Relaxed point defects in CdMg5Sn6As12 (I-4)

Each is one defect in a periodic cell, named by the atoms that it adds and removes. Nearby atoms may have rearranged, and its site needn't be the most stable one. Unless it was free, the lattice is the bulk crystal's, which may come from another functional.

One interstitial As atom (As49Cd4Mg20Sn24, charge +1), relaxed in r2SCAN:
97
Lattice="0 12.1716 0 12.1716 6.0858 0 3.0429 -3.0429 -17.9386" pbc="T T T"
Sn 6.052 6.082 -17.925
Cd 15.167 15.173 -17.869
As 7.636 1.521 -16.532
As 10.668 4.537 -16.465
As 10.632 10.648 -16.46
As 4.542 -1.514 -16.418
As 4.564 4.526 -16.392
As 7.562 7.618 -16.429
As 13.656 7.611 -16.449
As 13.688 13.617 -16.325
Mg 9.086 6.035 -15.055
Mg 2.969 -0.005 -14.984
Sn 6.167 3.01 -14.986
Sn 12.045 9.039 -14.975
Mg 9.111 12.192 -15.03
Sn 12.148 3.039 -14.914
Mg 3.101 6.024 -14.86
Sn 6.05 9.125 -14.917
As 4.625 1.425 -13.54
As 10.464 7.579 -13.486
As 7.711 10.617 -13.519
As 10.447 13.803 -13.493
As 7.681 4.559 -13.45
As 13.725 4.554 -13.435
As 4.518 7.621 -13.37
As 13.503 10.651 -13.429
Sn 12.033 6.034 -12.073
Sn 6.305 6.265 -11.976
Sn 6.175 12.107 -12.015
Sn 11.974 12.29 -11.987
Mg 9.096 3.095 -11.85
Mg 3.026 9.154 -11.869
Mg 9.187 9.224 -11.931
Mg 4.331 3.2 -11.819
As 1.959 3.695 -11.233
As 4.577 10.72 -10.478
As 13.628 13.682 -10.5
As 7.627 1.478 -10.445
As 10.606 4.626 -10.399
As 13.422 7.582 -10.437
As 7.753 7.752 -10.408
As 10.571 10.745 -10.399
As 5.033 4.94 -10.134
Mg 3.06 0.086 -9.058
Mg 2.875 5.973 -9.081
Sn 6.054 9.142 -8.95
Sn 12.159 15.229 -8.96
Mg 9.089 6.116 -8.916
Mg 9.074 12.187 -8.881
Sn 6.249 3.033 -8.823
Sn 11.973 9.144 -8.834
As 4.416 7.578 -7.582
As 1.563 10.712 -7.554
As 4.51 1.562 -7.508
As 10.623 13.705 -7.458
As 1.494 4.534 -7.445
As 7.729 4.566 -7.353
As 7.582 10.652 -7.429
As 10.501 7.591 -7.341
Mg 6.014 6.109 -6.101
Mg 12.176 6.08 -6.045
Sn 3.038 9.162 -5.996
Mg 6.036 12.2 -6.033
Mg 12.146 12.171 -6
Sn 3.022 3.047 -5.921
Sn 9.036 9.14 -5.854
Sn 9.203 15.211 -5.853
As 1.511 1.438 -4.49
As 4.561 4.642 -4.503
As 7.51 7.516 -4.473
As 1.527 7.568 -4.524
As 4.529 10.738 -4.499
As 10.618 10.714 -4.455
As 7.605 13.613 -4.497
As 10.71 4.646 -4.449
Sn 6.088 3.042 -3.054
Mg 3.019 6.086 -2.981
Mg 9.117 6.094 -2.986
Sn 6.02 9.133 -3.034
Sn 12.149 9.103 -3.037
Sn 12.201 15.21 -3.019
Mg 3.011 12.156 -2.944
Mg 9.097 12.168 -2.93
As 1.483 4.549 -1.535
As 7.625 4.536 -1.54
As 4.526 7.619 -1.511
As 10.656 7.581 -1.505
As 1.485 10.645 -1.472
As 7.552 10.629 -1.517
As 4.562 13.704 -1.544
As 10.673 13.692 -1.522
Cd 6.115 6.1 -0.086
Sn 3.017 3.032 -0.037
Sn 9.113 9.117 -0.041
Cd 6.042 12.169 -0.016
Cd 12.17 12.168 -0.003
Sn 9.15 15.201 -0.01

One interstitial As atom (As49Cd4Mg20Sn24, charge -1), loosely relaxed in r2SCAN:
97
Lattice="0 12.1716 0 12.1716 6.0858 0 3.0429 -3.0429 -17.9386" pbc="T T T"
Cd 3.086 9.123 -17.927
Cd 15.192 9.105 -17.877
As 13.599 7.431 -16.599
As 10.622 4.533 -16.485
As 7.635 7.625 -16.489
As 10.622 10.617 -16.479
As 13.644 13.709 -16.458
As 4.591 -1.52 -16.404
As 7.568 1.514 -16.429
As 4.581 4.589 -16.432
Sn 12.061 8.916 -15.087
Mg 3.022 0.042 -14.989
Mg 2.996 6.138 -15.004
Mg 9.085 6.051 -15.022
Mg 9.146 12.175 -15.007
Sn 6.045 3.019 -14.895
Sn 12.15 3.067 -14.939
Sn 6.167 9.144 -14.92
As 14.323 9.807 -14.328
As 7.65 4.547 -13.459
As 13.765 4.544 -13.468
As 10.535 7.539 -13.45
As 4.522 7.654 -13.526
As 7.795 10.614 -13.464
As 10.513 13.777 -13.486
As 4.533 1.461 -13.385
As 2.137 5.462 -12.553
Sn 6.043 6.08 -12.038
Sn 12.163 6.052 -12.014
Sn 6.18 12.113 -12.024
Mg 3.019 2.999 -11.904
Mg 9.087 3.067 -11.879
Mg 3.013 9.073 -11.91
Mg 9.148 9.088 -11.885
Sn 12.027 12.404 -11.827
As 4.591 4.541 -10.467
As 13.674 7.55 -10.481
As 7.575 7.551 -10.48
As 4.585 10.659 -10.511
As 7.67 1.429 -10.442
As 10.606 4.638 -10.45
As 10.616 10.682 -10.434
As 13.583 13.852 -10.297
Mg 2.991 6.084 -9.108
Mg 3.082 -0.006 -9.028
Sn 6.167 3.042 -8.996
Mg 9.097 6.115 -8.97
Sn 6.066 9.112 -8.997
Sn 12.183 9.135 -8.997
Mg 9.144 12.155 -8.914
Sn 12.119 15.378 -8.849
As 4.562 1.524 -7.542
As 1.572 4.572 -7.535
As 7.679 4.552 -7.467
As 4.487 7.578 -7.547
As 10.619 7.618 -7.512
As 7.619 10.627 -7.49
As 10.617 13.725 -7.462
As 1.582 10.762 -7.427
Mg 6.066 6.08 -6.104
Mg 6.07 12.168 -6.074
Mg 12.191 12.175 -6.081
Sn 3.063 3.038 -6.012
Mg 12.15 6.135 -6.011
Sn 3.032 9.118 -5.985
Sn 9.131 9.123 -5.971
Sn 9.122 15.195 -5.918
As 7.608 7.508 -4.558
As 1.539 1.482 -4.522
As 4.561 4.632 -4.54
As 10.663 4.607 -4.503
As 1.522 7.532 -4.519
As 4.556 10.703 -4.541
As 10.663 10.723 -4.536
As 7.586 13.599 -4.501
Sn 6.057 3.03 -3.073
Sn 6.084 9.104 -3.122
Sn 12.184 9.141 -3.069
Mg 9.102 6.032 -3.014
Mg 3.035 6.065 -2.989
Mg 3.026 12.148 -3.002
Mg 9.145 12.161 -2.986
Sn 12.187 15.206 -3.038
As 10.705 7.518 -1.624
As 4.605 7.595 -1.588
As 7.601 10.59 -1.606
As 4.547 13.691 -1.56
As 7.572 4.524 -1.542
As 1.494 4.566 -1.515
As 1.536 10.621 -1.521
As 10.679 13.678 -1.523
Sn 9.099 8.984 -0.165
Cd 6.096 12.146 -0.101
Sn 3.027 3.03 -0.021
Cd 6.045 6.043 -0.024
Sn 3.096 9.086 -0.04
Sn 9.121 15.185 -0.034

One interstitial As atom (As49Cd4Mg20Sn24, charge -3), loosely relaxed in r2SCAN:
97
Lattice="0 12.1716 0 12.1716 6.0858 0 3.0429 -3.0429 -17.9386" pbc="T T T"
Sn 6.102 0.021 -17.901
Cd 3.059 3.049 -17.896
Cd 9.145 3.053 -17.885
Sn 12.179 12.187 -17.877
Cd 9.098 9.139 -17.832
As 4.461 -1.531 -16.55
As 10.694 4.71 -16.525
As 13.792 13.762 -16.528
As 4.588 4.563 -16.4
As 7.512 7.587 -16.408
As 13.643 7.645 -16.437
As 7.65 1.516 -16.342
As 10.614 10.697 -16.34
Sn 12.358 3.29 -15.096
Mg 3.114 0.105 -15.025
Mg 2.956 6.05 -14.985
Sn 5.886 9.085 -14.967
Sn 6.128 3.076 -14.865
Mg 9.121 6.111 -14.939
Sn 12.132 9.135 -14.876
Mg 9.189 12.243 -14.717
As 10.82 14.017 -13.716
As 7.548 10.516 -13.56
As 13.888 4.691 -13.473
As 4.514 1.588 -13.424
As 7.716 4.549 -13.374
As 4.377 7.548 -13.441
As 10.546 7.659 -13.373
As 13.677 10.657 -13.421
Sn 6.066 6.115 -12.001
Sn 12.192 6.077 -12.001
Sn 6.124 12.162 -12
Sn 11.983 12.192 -12.004
Mg 9.189 2.85 -11.943
Mg 2.989 3.074 -11.869
Mg 2.995 9.13 -11.887
As 9.324 12.092 -11.905
Mg 9.213 9.338 -11.793
As 10.611 4.58 -10.505
As 4.448 4.73 -10.461
As 7.648 7.609 -10.503
As 4.589 10.642 -10.453
As 13.605 13.669 -10.476
As 13.823 7.41 -10.444
As 7.503 1.559 -10.349
As 10.996 10.439 -10.147
Mg 9.191 12.063 -9.164
Sn 5.917 3.12 -8.963
Mg 9.107 6.071 -9.001
Sn 6.099 9.087 -8.985
Sn 12.122 15.223 -8.993
Mg 3.121 -0.094 -8.906
Mg 2.899 6.105 -8.944
Sn 12.335 8.807 -8.757
As 10.549 13.666 -7.559
As 7.571 4.619 -7.497
As 4.493 7.578 -7.495
As 1.529 10.627 -7.463
As 7.686 10.634 -7.544
As 4.485 1.533 -7.412
As 1.625 4.444 -7.391
As 10.601 7.385 -7.329
Mg 12.144 12.123 -6.158
Mg 6.122 12.165 -6.105
Sn 9.085 3.057 -6.028
Mg 6.052 6.099 -6.02
Sn 3.023 9.102 -5.952
Sn 9.141 9.095 -5.977
Mg 12.221 6.003 -5.907
Sn 3.096 3.031 -5.817
As 10.62 4.566 -4.481
As 1.485 7.469 -4.547
As 7.573 7.567 -4.5
As 4.568 10.729 -4.549
As 10.648 10.727 -4.537
As 7.601 13.642 -4.532
As 1.528 1.456 -4.417
As 4.624 4.624 -4.411
Sn 12.137 15.131 -3.054
Sn 6.13 3.031 -2.983
Mg 3.032 6.083 -2.972
Mg 9.098 6.081 -2.999
Sn 6.064 9.16 -3.05
Sn 12.169 9.165 -3.045
Mg 3.094 12.172 -2.955
Mg 9.135 12.21 -3.018
As 10.597 7.678 -1.595
As 1.552 10.566 -1.621
As 7.533 10.766 -1.582
As 1.515 4.573 -1.497
As 7.624 4.56 -1.475
As 4.589 7.594 -1.535
As 4.59 13.706 -1.475
As 10.637 13.672 -1.472
Cd 12.183 6.08 -0.232
Sn 9.097 9.256 -0.107
Sn 3.045 9.095 -0.023

One interstitial As atom (As49Cd4Mg20Sn24, charge +2, atomic moments summing to 0.5 μB), loosely relaxed in r2SCAN:
97
Lattice="0 12.1716 0 12.1716 6.0858 0 3.0429 -3.0429 -17.9386" pbc="T T T"
Cd 15.192 9.139 -17.935
As 10.605 4.626 -16.489
As 13.689 7.57 -16.451
As 13.655 13.718 -16.457
As 4.589 -1.51 -16.378
As 7.597 1.535 -16.432
As 4.609 4.523 -16.444
As 7.601 7.634 -16.414
As 10.719 10.655 -16.444
Mg 3.044 0.012 -14.956
Mg 3.25 6.106 -14.977
Mg 9.079 6.072 -14.969
Mg 9.054 12.164 -14.978
Sn 6.103 3.032 -14.889
Sn 12.139 3.249 -14.9
Sn 12.084 8.9 -14.894
Sn 6.104 9.134 -14.879
As 12.448 12.173 -14.943
As 4.511 1.523 -13.447
As 7.674 4.544 -13.428
As 13.781 4.6 -13.391
As 10.509 7.508 -13.352
As 4.526 7.641 -13.395
As 7.686 10.638 -13.416
As 13.68 10.649 -13.433
As 10.62 13.703 -13.437
Sn 6.108 6.087 -11.966
Sn 6.084 12.161 -11.972
Sn 12.159 6.057 -11.921
Mg 3.035 9.122 -11.859
Mg 9.11 9.118 -11.852
Mg 3.152 2.993 -11.829
Mg 9.095 3.068 -11.842
Sn 12.105 12.185 -11.742
As 13.679 7.603 -10.463
As 7.607 1.475 -10.446
As 4.572 4.621 -10.433
As 10.654 4.571 -10.401
As 7.612 7.562 -10.423
As 4.561 10.685 -10.442
As 13.712 13.678 -10.366
As 10.596 10.628 -10.334
Mg 3.033 0.009 -8.979
Sn 6.083 3.032 -8.956
Sn 6.085 9.128 -8.96
Mg 3.057 6.074 -8.915
Mg 9.123 6.072 -8.939
Sn 12.172 9.096 -8.901
Mg 9.088 12.179 -8.91
Sn 12.169 15.219 -8.894
As 4.513 1.519 -7.494
As 1.551 4.553 -7.47
As 7.628 4.556 -7.479
As 4.536 7.622 -7.477
As 10.611 7.579 -7.457
As 7.618 10.641 -7.465
As 1.566 10.668 -7.469
As 10.603 13.69 -7.459
Mg 6.077 6.088 -6.052
Mg 6.061 12.171 -6.055
Sn 3.029 3.029 -5.951
Mg 12.179 6.081 -6.027
Sn 9.126 9.128 -5.955
Mg 12.169 12.162 -6.042
Sn 9.116 3.046 -5.945
Sn 3.058 9.14 -5.948
As 1.524 1.439 -4.486
As 4.525 4.646 -4.53
As 10.651 4.633 -4.51
As 1.539 7.533 -4.526
As 7.6 7.545 -4.522
As 4.56 10.734 -4.493
As 10.657 10.703 -4.507
As 7.586 13.621 -4.52
Sn 6.038 3.047 -3.122
Sn 6.087 9.135 -3.073
Sn 12.176 9.124 -3.055
Sn 12.185 15.205 -3.108
Mg 3.029 6.085 -2.961
Mg 9.127 6.104 -3.022
Mg 9.123 12.166 -3.021
Mg 3.047 12.17 -2.949
As 7.517 4.611 -1.643
As 7.601 10.659 -1.558
As 10.695 13.675 -1.596
As 1.486 4.558 -1.51
As 4.582 7.627 -1.54
As 10.643 7.6 -1.533
As 1.52 10.594 -1.533
As 4.574 13.731 -1.523
Sn 9.08 15.223 -0.268
Cd 0.176 0.129 -0.131
Sn 9.118 9.144 -0.054
Cd 6.036 12.13 -0.073
Sn 3.034 3.059 -0.01
Cd 6.063 6.08 -0.027
Sn 3.073 9.121 -0.009

One interstitial As atom (As49Cd4Mg20Sn24, charge -2, atomic moments summing to 0.6 μB), relaxed in r2SCAN:
97
Lattice="0 12.1716 0 12.1716 6.0858 0 3.0429 -3.0429 -17.9386" pbc="T T T"
Sn 6.087 0.01 -17.915
Cd 3.058 3.04 -17.904
Cd 9.127 3.046 -17.89
Cd 9.089 9.122 -17.856
Sn 12.168 12.184 -17.907
As 4.487 -1.534 -16.514
As 10.667 4.716 -16.537
As 13.746 13.757 -16.509
As 7.623 1.512 -16.357
As 4.587 4.556 -16.407
As 7.516 7.604 -16.393
As 13.647 7.635 -16.443
As 10.628 10.672 -16.375
Sn 12.317 3.302 -15.104
Mg 3.098 0.089 -15.023
Mg 2.981 6.066 -15.008
Sn 6.112 3.067 -14.864
Mg 9.11 6.114 -14.944
Sn 5.932 9.112 -14.913
Sn 12.144 9.131 -14.892
Mg 9.206 12.231 -14.809
As 10.788 13.997 -13.71
As 13.862 4.666 -13.471
As 7.614 10.577 -13.49
As 13.719 10.647 -13.453
As 4.488 1.585 -13.415
As 7.702 4.554 -13.383
As 4.391 7.552 -13.44
As 10.566 7.647 -13.388
Sn 12.107 12.238 -12.058
Sn 6.084 -0.001 -11.993
Sn 6.061 6.11 -11.996
Sn 12.196 6.08 -11.997
Mg 9.201 2.925 -11.937
Mg 3.015 9.134 -11.896
As 9.476 12.093 -11.937
Mg 2.987 3.081 -11.846
Mg 9.27 9.282 -11.784
As 10.623 4.6 -10.486
As 7.639 7.612 -10.5
As 13.645 13.695 -10.462
As 7.559 1.514 -10.396
As 4.472 4.708 -10.446
As 13.776 7.451 -10.427
As 4.571 10.654 -10.448
As 11.035 10.536 -10.166
Mg 9.219 12.091 -9.11
Sn 5.945 3.068 -8.983
Mg 9.077 6.062 -8.995
Sn 6.088 9.094 -8.982
Sn 12.127 15.227 -8.982
Mg 3.09 -0.077 -8.913
Mg 2.906 6.082 -8.94
Sn 12.237 8.788 -8.744
As 7.562 4.582 -7.508
As 4.491 7.579 -7.5
As 1.528 10.628 -7.46
As 7.685 10.632 -7.545
As 10.567 13.684 -7.529
As 4.491 1.517 -7.426
As 1.578 4.428 -7.422
As 10.551 7.367 -7.3
Mg 12.149 12.122 -6.137
Mg 6.119 12.157 -6.097
Sn 9.086 3.062 -6.007
Mg 6.053 6.088 -6.036
Sn 3.024 9.101 -5.951
Sn 9.117 9.097 -5.952
Sn 3.082 3.026 -5.852
Mg 12.213 5.996 -5.904
As 10.62 4.571 -4.464
As 1.492 7.476 -4.538
As 7.559 7.553 -4.493
As 4.561 10.725 -4.544
As 10.641 10.723 -4.531
As 7.595 13.64 -4.528
As 1.528 1.451 -4.432
As 4.601 4.628 -4.436
Sn 12.166 9.154 -3.052
Sn 6.108 3.033 -3.004
Mg 3.033 6.084 -2.965
Mg 9.096 6.084 -2.987
Sn 6.053 9.149 -3.049
Mg 3.08 12.167 -2.953
Mg 9.132 12.212 -3.013
Sn 12.146 15.139 -3.047
As 10.611 7.667 -1.583
As 1.536 10.581 -1.59
As 7.533 10.752 -1.588
As 1.508 4.565 -1.507
As 7.6 4.561 -1.487
As 4.578 7.602 -1.524
As 4.583 13.705 -1.485
As 10.644 13.673 -1.476
Cd 12.176 6.087 -0.176
Sn 9.098 9.25 -0.116
Sn 3.044 9.108 -0.01

One interstitial Sn atom (As48Cd4Mg20Sn25, charge +4), relaxed in r2SCAN:
97
Lattice="0 12.1716 0 12.1716 6.0858 0 3.0429 -3.0429 -17.9386" pbc="T T T"
As 7.583 1.572 -16.451
As 4.586 4.511 -16.455
As 10.614 4.611 -16.481
As 13.727 7.559 -16.478
As 10.73 10.609 -16.48
As 13.617 13.731 -16.488
As 4.602 -1.507 -16.382
As 7.566 7.598 -16.383
Mg 3.071 0.015 -14.966
Mg 3.249 6.112 -14.994
Mg 9.092 6.068 -14.971
Mg 8.927 12.147 -14.99
Sn 12.177 12.17 -14.965
Sn 6.083 3.041 -14.887
Sn 12.209 3.335 -14.902
Sn 12.133 8.833 -14.895
Sn 6.084 9.132 -14.871
As 4.511 1.524 -13.448
As 7.655 4.561 -13.449
As 13.834 4.629 -13.362
As 10.502 7.534 -13.366
As 4.502 7.641 -13.387
As 7.667 10.62 -13.386
As 13.64 10.635 -13.423
As 10.705 13.702 -13.428
Sn 6.067 -0.005 -11.958
Sn 6.103 6.095 -11.958
Sn 12.166 6.081 -11.926
Mg 3.192 3.005 -11.815
Mg 8.982 3.087 -11.817
Mg 3.059 9.127 -11.829
Mg 9.115 9.132 -11.838
Sn 12.173 12.171 -11.621
As 10.667 4.525 -10.466
As 13.667 7.645 -10.481
As 7.584 1.463 -10.422
As 4.58 4.637 -10.419
As 7.616 7.565 -10.432
As 4.562 10.696 -10.426
As 10.578 10.645 -10.312
As 13.76 13.704 -10.306
Mg 3.025 0.044 -8.999
Mg 9.138 6.046 -8.991
Sn 6.094 9.13 -8.959
Sn 6.079 3.048 -8.934
Mg 3.075 6.052 -8.872
Sn 12.165 9.099 -8.877
Mg 9.088 12.213 -8.883
Sn 12.168 15.238 -8.863
As 4.512 1.522 -7.492
As 7.646 4.573 -7.485
As 4.545 7.638 -7.474
As 10.596 7.558 -7.474
As 7.638 10.629 -7.467
As 1.578 10.697 -7.473
As 1.549 4.544 -7.449
As 10.615 13.697 -7.438
Mg 6.089 6.099 -6.055
Mg 6.07 12.167 -6.074
Mg 12.178 6.09 -6.029
Sn 9.122 9.104 -5.95
Sn 3.072 9.163 -5.953
Mg 12.171 12.157 -6.025
Sn 3.034 3.02 -5.935
Sn 9.118 3.058 -5.944
As 1.526 1.428 -4.481
As 10.655 4.637 -4.508
As 4.541 4.652 -4.534
As 1.564 7.533 -4.542
As 7.593 7.543 -4.491
As 10.652 10.684 -4.505
As 4.573 10.752 -4.489
As 7.59 13.62 -4.533
Sn 6.046 3.038 -3.14
Sn 6.083 9.15 -3.065
Sn 12.173 9.105 -3.061
Sn 12.211 15.21 -3.14
Mg 3.045 6.089 -2.968
Mg 9.139 6.097 -3.01
Mg 9.111 12.156 -3.037
Mg 3.046 12.168 -2.946
As 7.515 4.598 -1.622
As 10.738 13.641 -1.633
As 1.498 4.545 -1.541
As 4.591 7.628 -1.538
As 10.658 7.583 -1.519
As 1.528 10.576 -1.537
As 7.607 10.671 -1.527
As 4.559 13.762 -1.532
Sn 9.132 15.209 -0.368
Cd 0.216 0.116 -0.136
Sn 9.131 9.128 -0.061
Cd 5.881 12.049 -0.137
Sn 3.027 3.073 -0.01
Cd 0.014 6.072 -0.032
Cd 6.07 6.092 -0.03
Sn 3.06 9.097 -0.01

One interstitial Sn atom (As48Cd4Mg20Sn25, charge +2), relaxed in r2SCAN:
97
Lattice="0 12.1716 0 12.1716 6.0858 0 3.0429 -3.0429 -17.9386" pbc="T T T"
Cd 3.048 3.036 -17.929
Sn 6.06 6.101 -17.929
Cd 3.045 9.107 -17.932
Cd 9.119 9.141 -17.929
As 4.597 -1.545 -16.451
As 7.612 1.556 -16.482
As 10.644 4.614 -16.473
As 4.559 4.556 -16.41
As 7.593 7.617 -16.426
As 13.685 7.621 -16.412
As 10.653 10.658 -16.42
As 13.664 13.704 -16.412
Mg 3.017 -0.064 -15.031
Sn 12.173 3.135 -14.977
Mg 3.054 6.11 -14.982
Mg 9.107 6.089 -14.978
Mg 9.074 12.169 -15.03
Sn 6.129 3.058 -14.949
Sn 6.108 9.143 -14.913
Sn 12.134 9.113 -14.925
As 4.612 1.395 -13.581
As 10.413 13.902 -13.599
As 4.468 7.662 -13.464
As 7.635 4.594 -13.425
As 13.768 4.553 -13.422
As 10.561 7.613 -13.443
As 7.736 10.614 -13.438
As 13.706 10.681 -13.44
Sn 11.968 12.399 -12.2
Mg 3.263 2.874 -12.082
Sn 6.037 6.137 -12.03
Sn 12.158 6.097 -12.028
Sn 6.148 12.13 -12.007
Mg 3.057 9.133 -11.872
Mg 9.15 9.11 -11.859
Mg 9.07 3.124 -11.841
As 7.563 7.572 -10.451
Sn 13.706 10.584 -10.474
As 4.579 10.708 -10.461
As 13.647 13.637 -10.469
As 7.618 1.469 -10.448
As 4.546 4.58 -10.44
As 10.671 4.634 -10.443
As 13.647 7.613 -10.419
As 10.722 10.689 -10.439
Mg 3.073 0.022 -8.98
Mg 9.046 6.036 -9.004
Sn 6.102 9.172 -8.96
Mg 9.17 12.184 -8.957
Sn 6.092 2.988 -8.932
Sn 12.154 15.24 -8.939
Mg 3.18 6.221 -8.798
Sn 11.938 8.899 -8.696
As 4.525 1.504 -7.462
As 1.512 4.51 -7.46
As 7.615 4.551 -7.476
As 1.584 10.663 -7.511
As 7.689 10.654 -7.486
As 10.607 13.725 -7.473
As 4.617 7.707 -7.374
As 10.405 7.411 -7.27
Mg 12.205 6.008 -5.988
Mg 6.121 6.085 -5.995
Mg 6.112 12.161 -6.048
Mg 12.152 12.211 -6.038
Sn 3.072 3.023 -5.903
Sn 9.117 3.057 -5.923
Sn 3.041 9.191 -5.896
Sn 9.043 9.137 -5.831
As 1.508 1.455 -4.495
As 10.648 4.62 -4.464
As 4.567 4.651 -4.487
As 1.527 7.551 -4.507
As 10.659 10.72 -4.5
As 4.57 10.776 -4.473
As 7.605 13.625 -4.503
As 7.559 7.543 -4.395
Sn 6.086 3.039 -3.044
Mg 3.039 6.105 -2.957
Sn 12.166 9.132 -3.032
Sn 6.038 9.163 -2.994
Mg 9.136 12.189 -2.969
Sn 12.161 15.194 -3.021
Mg 9.153 6.102 -2.926
Mg 3.032 12.199 -2.935
As 1.499 4.571 -1.531
As 7.603 4.552 -1.535
As 4.548 7.636 -1.495
As 10.675 7.636 -1.487
As 1.497 10.639 -1.525
As 7.583 10.686 -1.529
As 4.58 13.719 -1.51
As 10.661 13.69 -1.495
Sn 3.034 3.063 -0.026
Cd 6.112 6.103 -0.045
Sn 9.123 9.181 -0.031
Sn 9.12 15.218 -0.012

One interstitial Sn atom (As48Cd4Mg20Sn25, charge +3, atomic moments summing to 0.6 μB), relaxed in r2SCAN:
97
Lattice="0 12.1716 0 12.1716 6.0858 0 3.0429 -3.0429 -17.9386" pbc="T T T"
As 10.623 4.616 -16.48
As 13.721 7.559 -16.477
As 10.685 10.582 -16.507
As 13.656 13.753 -16.515
As 4.597 -1.51 -16.388
As 7.581 1.565 -16.442
As 4.588 4.52 -16.445
As 7.571 7.6 -16.39
Mg 3.069 0.016 -14.964
Mg 3.217 6.113 -14.993
Mg 9.095 6.069 -14.969
Mg 8.955 12.147 -14.988
Sn 12.172 12.171 -14.968
Sn 6.083 3.041 -14.882
Sn 12.207 3.305 -14.903
Sn 12.137 8.865 -14.898
Sn 6.085 9.131 -14.872
As 4.507 1.527 -13.437
As 7.659 4.56 -13.439
As 13.824 4.632 -13.364
As 10.516 7.535 -13.368
As 4.5 7.64 -13.393
As 7.667 10.623 -13.391
As 13.689 10.618 -13.404
As 10.657 13.727 -13.403
Sn 6.071 -0.005 -11.961
Sn 6.096 6.094 -11.964
Sn 12.167 6.082 -11.919
Mg 3.152 3 -11.812
Mg 9.017 3.089 -11.815
Mg 3.051 9.129 -11.835
Mg 9.12 9.129 -11.843
Sn 12.174 12.174 -11.662
As 7.589 1.467 -10.424
As 4.574 4.63 -10.423
As 10.664 4.55 -10.439
As 7.611 7.565 -10.434
As 13.675 7.617 -10.449
As 4.564 10.693 -10.426
As 10.592 10.643 -10.323
As 13.749 13.704 -10.312
Mg 3.032 0.024 -8.98
Mg 9.131 6.06 -8.978
Sn 6.094 9.13 -8.959
Sn 6.079 3.046 -8.94
Mg 3.073 6.061 -8.882
Sn 12.167 9.099 -8.885
Mg 9.097 12.204 -8.895
Sn 12.171 15.241 -8.869
As 4.514 1.523 -7.49
As 1.551 4.547 -7.455
As 7.641 4.571 -7.485
As 4.549 7.631 -7.471
As 10.598 7.567 -7.468
As 7.636 10.636 -7.469
As 1.578 10.687 -7.46
As 10.614 13.699 -7.444
Mg 6.088 6.092 -6.051
Mg 6.069 12.167 -6.07
Mg 12.177 6.091 -6.029
Sn 9.122 9.112 -5.954
Mg 12.177 12.166 -6.034
Sn 3.035 3.025 -5.937
Sn 9.116 3.056 -5.945
Sn 3.074 9.153 -5.949
As 1.524 1.436 -4.484
As 4.54 4.65 -4.529
As 10.657 4.633 -4.51
As 1.564 7.531 -4.536
As 7.6 7.54 -4.502
As 4.573 10.745 -4.489
As 10.655 10.695 -4.519
As 7.586 13.622 -4.532
Sn 6.046 3.038 -3.127
Sn 6.084 9.134 -3.07
Sn 12.175 9.122 -3.066
Sn 12.209 15.208 -3.129
Mg 3.046 6.087 -2.961
Mg 9.14 6.097 -3.011
Mg 3.042 12.167 -2.951
Mg 9.11 12.153 -3.042
As 7.527 4.595 -1.626
As 10.725 13.641 -1.64
As 1.494 4.554 -1.533
As 4.597 7.619 -1.532
As 10.659 7.598 -1.54
As 1.527 10.584 -1.535
As 7.604 10.658 -1.55
As 4.556 13.751 -1.534
Sn 9.131 15.205 -0.333
Cd 0.179 0.113 -0.13
Sn 9.131 9.131 -0.066
Cd 5.915 12.052 -0.133
Sn 3.027 3.07 -0.01
Cd 6.084 6.081 -0.019
Sn 3.061 9.099 -0.01
Cd 12.174 12.172 -0.022
